Relaxed structures from a DFT study of C on O's site next to N on O's site in In2O3 (Ia-3)

They can include metastable forms and reference structures, such as a clean host or a free molecule. Learned potentials proposed many of the starting structures, and made any amorphous part.

A periodic cell (CIn64NO94, charge +3), relaxed in HSE06:
160
Lattice="-10.1395 0 10.1395 -10.1395 0 -10.1395 0 -10.1395 -10.1395" pbc="T T T"
O -8.929 -9.048 -16.774
O -11.698 -8.947 -16.328
In -10.14 -7.613 -15.557
In -7.599 -9.807 -15.219
O -13.643 -8.944 -14.094
O -9.045 -8.562 -13.989
O -11.25 -6.624 -14.009
O -6.286 -9.025 -13.647
In -12.723 -7.594 -12.704
In -7.581 -7.601 -12.691
In -10.507 -4.996 -12.729
In -4.765 -10.123 -12.633
O -11.377 -9.066 -11.65
O -8.919 -6.093 -11.672
O -8.582 -8.904 -11.258
O -14.076 -8.592 -11.317
O -3.95 -8.574 -11.318
O -6.176 -6.621 -11.339
O -11.746 -6.232 -11.328
O -11.271 -3.495 -11.349
In -10.182 -7.545 -10.822
In -7.525 -5.347 -10.2
In -12.707 -9.868 -10.14
In -2.527 -9.807 -10.138
In -12.692 -4.719 -10.138
In -15.2 -7.596 -9.81
In -5.064 -7.621 -9.806
In -10.15 -2.544 -9.803
O -16.736 -8.962 -9.042
O -6.62 -8.922 -8.986
O -1.112 -8.589 -8.957
O -13.616 -6.29 -9.005
O -3.544 -6.263 -9.022
O -8.606 -4.023 -8.993
O -11.699 -1.201 -9.023
O -11.039 -8.339 -8.858
O -14.098 -3.51 -8.947
O -9.344 -6.943 -8.842
O -13.929 -9.045 -8.575
O -3.876 -9.031 -8.564
O -16.392 -6.198 -8.584
O -6.339 -6.16 -8.597
O -11.343 -3.947 -8.575
O -8.93 -1.167 -8.585
C -9.898 -8.029 -8.292
In -17.733 -7.619 -7.611
In -2.536 -7.621 -7.612
In -14.874 -5.06 -7.616
In -4.737 -5.076 -7.605
In -12.686 -2.522 -7.605
In -7.58 -2.544 -7.61
In -10.471 -0.016 -7.606
In -12.782 -7.608 -7.492
In -7.422 -7.55 -7.472
In -9.861 -4.962 -7.488
N -9.313 -8.687 -7.353
O -11.369 -6.181 -6.617
O -1.212 -6.192 -6.65
O -16.407 -3.965 -6.633
O -6.263 -3.968 -6.634
O -14.02 -1.12 -6.621
O -16.299 -8.588 -6.278
O -3.992 -6.644 -6.281
O -11.255 -1.572 -6.261
O -6.214 -8.64 -6.178
O -14.141 -6.602 -6.229
O -18.719 -6.281 -6.196
O -8.584 -6.228 -6.207
O -13.643 -3.872 -6.188
O -3.503 -3.862 -6.203
O -9.005 -3.457 -6.242
O -6.587 -1.201 -6.192
O -11.751 -8.971 -6.147
In -10.193 -7.565 -5.399
In -15.197 -2.552 -5.406
In -5.069 -2.544 -5.396
In -2.529 -5.408 -5.095
In -17.762 -4.732 -5.086
In -12.667 -0.343 -5.074
In -12.704 -5.383 -5.033
In -7.603 -4.702 -5.043
In -7.428 -9.907 -4.894
In -15.246 -7.59 -4.712
In -5.051 -7.583 -4.699
In -10.138 -2.509 -4.706
O -8.964 -8.632 -4.076
O -6.644 -6.27 -3.972
O -1.578 -3.826 -4.014
O -8.558 -1.191 -3.95
O -13.7 -8.897 -3.907
O -11.257 -6.628 -3.852
O -16.791 -6.252 -3.948
O -11.692 -3.87 -3.949
O -16.337 -3.502 -3.885
O -6.186 -3.5 -3.865
O -14.09 -1.564 -3.867
O -3.995 -1.54 -3.86
O -14.017 -6.173 -3.496
O -3.878 -6.158 -3.523
O -19.103 -3.928 -3.544
O -8.945 -3.939 -3.49
O -11.336 -1.101 -3.492
O -6.218 -9.001 -3.428
In -7.607 -7.587 -2.551
In -15.537 -5.048 -2.565
In -12.687 -7.584 -2.508
In -10.475 -5.058 -2.519
In -5.418 -5.056 -2.53
In -17.755 -2.546 -2.533
In -12.666 -2.549 -2.544
In -7.603 -2.524 -2.512
In -2.556 -2.526 -2.549
In -14.835 -0.018 -2.515
In -9.784 -0.02 -2.542
O -11.333 -9.035 -1.598
O -8.945 -6.207 -1.587
O -14.01 -3.956 -1.573
O -3.875 -3.95 -1.571
O -16.4 -1.114 -1.575
O -6.289 -1.091 -1.53
O -8.574 -8.961 -1.189
O -6.173 -6.634 -1.211
O -11.256 -3.497 -1.178
O -19.174 -1.579 -1.192
O -9.031 -1.534 -1.175
O -11.698 -6.267 -1.1
O -6.638 -3.87 -1.109
O -16.757 -3.841 -1.139
O -13.629 -1.231 -1.1
O -3.505 -1.192 -1.122
In -10.136 -7.624 -0.353
In -15.213 -2.53 -0.366
In -5.072 -2.531 -0.345
In -7.6 -5.432 -0.012
In -12.685 -4.742 -0.014
In -17.74 -0.345 -0.018
In -7.624 -0.32 0.041
In -10.124 -2.543 0.346
O -8.591 -3.918 1.095
O -9.013 -6.67 1.18
O -14.133 -3.524 1.17
O -16.309 -1.577 1.193
O -6.176 -1.566 1.201
O -11.679 -1.119 1.23
O -11.358 -3.921 1.577
O -8.922 -1.183 1.595
In -9.807 -5.103 2.511
In -12.764 -2.566 2.458
In -7.576 -2.593 2.503
In -15.534 -0.009 2.529
In -5.397 -0.036 2.522
In -10.435 -0.47 2.952
O -13.924 -1.113 3.52
O -9.048 -3.52 3.838
O -6.646 -1.21 3.959
In -12.778 -0.26 5.15
In -10.136 -2.499 5.336
O -8.571 -1.206 6.229
O -11.356 -1.099 6.529
In -9.814 -0.014 7.585

A periodic cell (CIn64NO94, charge +3), relaxed in DD-r2SCAN (23.2% exact exchange):
160
Lattice="-10.079 0 10.079 -10.079 0 -10.079 0 -10.079 -10.079" pbc="T T T"
O -8.876 -8.995 -16.673
O -11.631 -8.89 -16.226
In -10.081 -7.566 -15.462
In -7.555 -9.747 -15.126
O -13.563 -8.888 -14.011
O -8.995 -8.508 -13.9
O -11.182 -6.583 -13.921
O -6.253 -8.971 -13.563
In -10.446 -4.963 -12.653
In -4.739 -10.06 -12.556
In -7.539 -7.553 -12.613
In -12.647 -7.547 -12.626
O -11.311 -9.011 -11.581
O -8.868 -6.052 -11.602
O -3.932 -8.52 -11.251
O -6.14 -6.58 -11.271
O -11.679 -6.194 -11.255
O -11.203 -3.471 -11.282
O -8.532 -8.845 -11.182
O -13.993 -8.537 -11.249
In -10.122 -7.496 -10.751
In -12.625 -9.803 -10.074
In -2.514 -9.746 -10.076
In -7.486 -5.315 -10.135
In -12.619 -4.689 -10.077
In -15.111 -7.549 -9.751
In -5.036 -7.572 -9.747
In -10.091 -2.529 -9.743
O -16.639 -8.905 -8.989
O -13.535 -6.254 -8.953
O -3.522 -6.226 -8.969
O -11.632 -1.194 -8.971
O -6.586 -8.86 -8.93
O -1.105 -8.536 -8.899
O -8.559 -3.993 -8.939
O -14.02 -3.486 -8.892
O -10.975 -8.293 -8.805
O -9.284 -6.898 -8.782
O -13.848 -8.992 -8.521
O -3.854 -8.978 -8.511
O -16.297 -6.157 -8.532
O -6.301 -6.115 -8.544
O -11.281 -3.926 -8.523
O -8.877 -1.155 -8.531
C -9.835 -7.988 -8.235
In -17.628 -7.572 -7.564
In -2.523 -7.573 -7.564
In -14.786 -5.029 -7.569
In -4.71 -5.042 -7.558
In -12.613 -2.504 -7.56
In -7.538 -2.528 -7.563
In -10.41 -0.014 -7.559
In -12.706 -7.563 -7.447
In -7.376 -7.496 -7.424
In -9.806 -4.934 -7.444
N -9.255 -8.642 -7.301
O -11.304 -6.144 -6.579
O -1.209 -6.15 -6.609
O -16.31 -3.944 -6.592
O -6.23 -3.946 -6.592
O -13.939 -1.108 -6.579
O -16.2 -8.535 -6.241
O -14.06 -6.561 -6.192
O -3.974 -6.604 -6.244
O -18.608 -6.245 -6.155
O -8.536 -6.192 -6.165
O -3.484 -3.835 -6.162
O -8.956 -3.435 -6.204
O -11.188 -1.561 -6.225
O -6.552 -1.194 -6.151
O -11.684 -8.913 -6.107
O -6.177 -8.589 -6.14
O -13.561 -3.845 -6.148
In -10.134 -7.52 -5.363
In -15.108 -2.536 -5.372
In -5.042 -2.527 -5.361
In -2.517 -5.373 -5.062
In -17.659 -4.702 -5.054
In -12.629 -5.35 -5.002
In -7.561 -4.671 -5.01
In -12.594 -0.339 -5.042
In -7.388 -9.848 -4.865
In -15.158 -7.541 -4.682
In -5.023 -7.538 -4.669
In -10.08 -2.492 -4.677
O -8.915 -8.58 -4.045
O -6.607 -6.233 -3.952
O -1.571 -3.797 -3.993
O -13.619 -8.838 -3.885
O -16.694 -6.213 -3.925
O -11.624 -3.844 -3.927
O -16.24 -3.478 -3.858
O -8.509 -1.183 -3.927
O -11.189 -6.587 -3.825
O -6.149 -3.475 -3.837
O -14.012 -1.554 -3.839
O -3.976 -1.528 -3.833
O -13.934 -6.131 -3.472
O -3.854 -6.116 -3.501
O -18.991 -3.903 -3.523
O -8.892 -3.915 -3.465
O -11.274 -1.09 -3.469
O -6.184 -8.948 -3.405
In -12.614 -7.535 -2.49
In -7.565 -7.541 -2.536
In -15.448 -5.015 -2.547
In -10.414 -5.025 -2.501
In -5.387 -5.024 -2.514
In -17.653 -2.53 -2.517
In -12.593 -2.53 -2.527
In -7.561 -2.506 -2.494
In -2.541 -2.507 -2.532
In -14.747 -0.015 -2.496
In -9.729 -0.017 -2.525
O -11.27 -8.98 -1.586
O -8.892 -6.165 -1.576
O -13.927 -3.932 -1.561
O -3.852 -3.926 -1.562
O -16.306 -1.103 -1.565
O -6.257 -1.078 -1.519
O -8.525 -8.904 -1.177
O -6.135 -6.594 -1.206
O -11.189 -3.472 -1.17
O -19.064 -1.568 -1.184
O -8.983 -1.521 -1.168
O -11.629 -6.228 -1.088
O -16.662 -3.815 -1.126
O -6.6 -3.843 -1.098
O -13.546 -1.222 -1.086
O -3.487 -1.184 -1.111
In -15.125 -2.513 -0.362
In -10.077 -7.577 -0.349
In -5.045 -2.512 -0.342
In -7.556 -5.397 -0.011
In -12.61 -4.711 -0.01
In -17.637 -0.34 -0.016
In -7.582 -0.313 0.045
In -10.067 -2.522 0.345
O -8.542 -3.89 1.085
O -8.963 -6.628 1.176
O -14.053 -3.5 1.167
O -16.211 -1.566 1.19
O -6.139 -1.553 1.196
O -11.609 -1.111 1.227
O -11.294 -3.897 1.571
O -8.869 -1.169 1.588
In -12.689 -2.547 2.447
In -9.75 -5.071 2.496
In -7.531 -2.578 2.487
In -15.442 -0.008 2.515
In -5.368 -0.032 2.51
In -10.374 -0.478 2.947
O -13.843 -1.101 3.5
O -8.994 -3.502 3.813
O -6.611 -1.206 3.937
In -12.702 -0.257 5.121
In -10.082 -2.476 5.296
O -8.523 -1.2 6.19
O -11.294 -1.086 6.501
In -9.758 -0.013 7.542

A periodic cell (CIn64NO94, charge +3), relaxed in r2SCAN:
160
Lattice="-10.1569 0 10.1569 -10.1569 0 -10.1569 0 -10.1569 -10.1569" pbc="T T T"
O -8.947 -9.061 -16.803
O -11.722 -8.961 -16.353
In -10.159 -7.625 -15.583
In -7.614 -9.822 -15.243
O -13.668 -8.959 -14.118
O -9.063 -8.573 -14.011
O -11.27 -6.637 -14.031
O -6.3 -9.038 -13.667
In -4.776 -10.136 -12.652
In -12.745 -7.608 -12.724
In -7.599 -7.61 -12.71
In -10.528 -5.004 -12.748
O -11.399 -9.082 -11.673
O -8.937 -6.098 -11.694
O -6.189 -6.632 -11.357
O -11.292 -3.496 -11.367
O -8.598 -8.915 -11.271
O -14.102 -8.604 -11.335
O -3.96 -8.584 -11.336
O -11.771 -6.241 -11.343
In -10.202 -7.554 -10.834
In -12.727 -9.88 -10.155
In -2.533 -9.822 -10.154
In -7.543 -5.357 -10.213
In -12.717 -4.725 -10.154
In -15.227 -7.607 -9.825
In -5.075 -7.63 -9.82
In -10.169 -2.549 -9.819
O -16.769 -8.974 -9.057
O -6.639 -8.929 -8.996
O -1.115 -8.601 -8.97
O -13.637 -6.301 -9.019
O -3.547 -6.272 -9.036
O -8.623 -4.024 -9.008
O -14.127 -3.512 -8.961
O -11.723 -1.204 -9.039
O -11.054 -8.362 -8.872
O -9.353 -6.947 -8.853
O -13.956 -9.06 -8.585
O -3.884 -9.046 -8.577
O -16.422 -6.206 -8.596
O -6.344 -6.161 -8.61
O -11.367 -3.956 -8.587
O -8.947 -1.165 -8.597
C -9.906 -8.047 -8.3
In -17.765 -7.63 -7.623
In -2.543 -7.632 -7.623
In -14.9 -5.069 -7.627
In -4.744 -5.08 -7.616
In -12.71 -2.524 -7.618
In -7.595 -2.549 -7.623
In -10.491 -0.014 -7.618
In -12.802 -7.623 -7.505
In -7.43 -7.55 -7.479
In -9.881 -4.973 -7.501
N -9.321 -8.701 -7.355
O -1.217 -6.2 -6.66
O -11.391 -6.196 -6.629
O -16.438 -3.973 -6.644
O -6.276 -3.974 -6.643
O -14.047 -1.119 -6.632
O -16.328 -8.599 -6.287
O -4.002 -6.655 -6.29
O -9.023 -3.46 -6.251
O -11.275 -1.575 -6.272
O -11.767 -8.996 -6.159
O -6.22 -8.655 -6.186
O -14.167 -6.615 -6.238
O -18.751 -6.288 -6.205
O -8.6 -6.237 -6.21
O -13.666 -3.877 -6.197
O -3.508 -3.866 -6.209
O -6.606 -1.202 -6.201
In -10.209 -7.576 -5.404
In -15.226 -2.555 -5.415
In -5.082 -2.547 -5.403
In -2.537 -5.418 -5.101
In -17.795 -4.737 -5.093
In -12.691 -0.342 -5.082
In -12.727 -5.393 -5.04
In -7.619 -4.705 -5.048
In -7.445 -9.922 -4.907
In -15.276 -7.599 -4.718
In -5.062 -7.596 -4.704
In -10.158 -2.512 -4.713
O -8.983 -8.645 -4.075
O -16.825 -6.259 -3.954
O -6.658 -6.279 -3.979
O -11.715 -3.875 -3.957
O -1.586 -3.831 -4.019
O -8.574 -1.191 -3.955
O -13.724 -8.907 -3.913
O -11.278 -6.64 -3.855
O -16.368 -3.503 -3.89
O -6.198 -3.5 -3.867
O -14.118 -1.568 -3.872
O -4.007 -1.541 -3.862
O -14.044 -6.181 -3.498
O -3.885 -6.166 -3.525
O -19.139 -3.932 -3.548
O -8.962 -3.943 -3.491
O -11.36 -1.1 -3.495
O -6.232 -9.015 -3.431
In -7.624 -7.598 -2.555
In -15.569 -5.053 -2.566
In -2.562 -2.527 -2.552
In -12.712 -7.593 -2.509
In -10.495 -5.064 -2.52
In -5.43 -5.063 -2.533
In -12.69 -2.551 -2.547
In -17.788 -2.548 -2.536
In -7.619 -2.525 -2.512
In -14.862 -0.017 -2.517
In -9.804 -0.017 -2.544
O -11.357 -9.051 -1.601
O -8.962 -6.214 -1.589
O -14.037 -3.962 -1.574
O -3.884 -3.955 -1.574
O -16.432 -1.112 -1.578
O -6.304 -1.087 -1.531
O -8.59 -8.974 -1.187
O -6.184 -6.646 -1.213
O -11.278 -3.499 -1.179
O -19.212 -1.58 -1.196
O -9.049 -1.533 -1.173
O -11.72 -6.276 -1.098
O -6.653 -3.874 -1.107
O -16.791 -3.846 -1.137
O -13.652 -1.232 -1.099
O -3.512 -1.191 -1.121
In -10.155 -7.636 -0.353
In -15.241 -2.532 -0.365
In -5.084 -2.532 -0.345
In -7.615 -5.439 -0.011
In -12.708 -4.747 -0.01
In -17.774 -0.343 -0.017
In -7.64 -0.314 0.045
In -10.146 -2.542 0.348
O -8.607 -3.92 1.096
O -9.031 -6.681 1.184
O -14.159 -3.524 1.176
O -16.339 -1.579 1.197
O -6.19 -1.566 1.203
O -11.7 -1.118 1.233
O -11.379 -3.926 1.584
O -8.941 -1.178 1.606
In -9.826 -5.11 2.514
In -12.785 -2.565 2.468
In -7.589 -2.597 2.505
In -15.564 -0.008 2.534
In -5.409 -0.032 2.529
In -10.459 -0.467 2.962
O -13.955 -1.111 3.527
O -9.07 -3.519 3.842
O -6.663 -1.214 3.963
In -12.807 -0.259 5.161
In -10.158 -2.505 5.348
O -8.589 -1.209 6.236
O -11.378 -1.099 6.539
In -9.834 -0.011 7.597
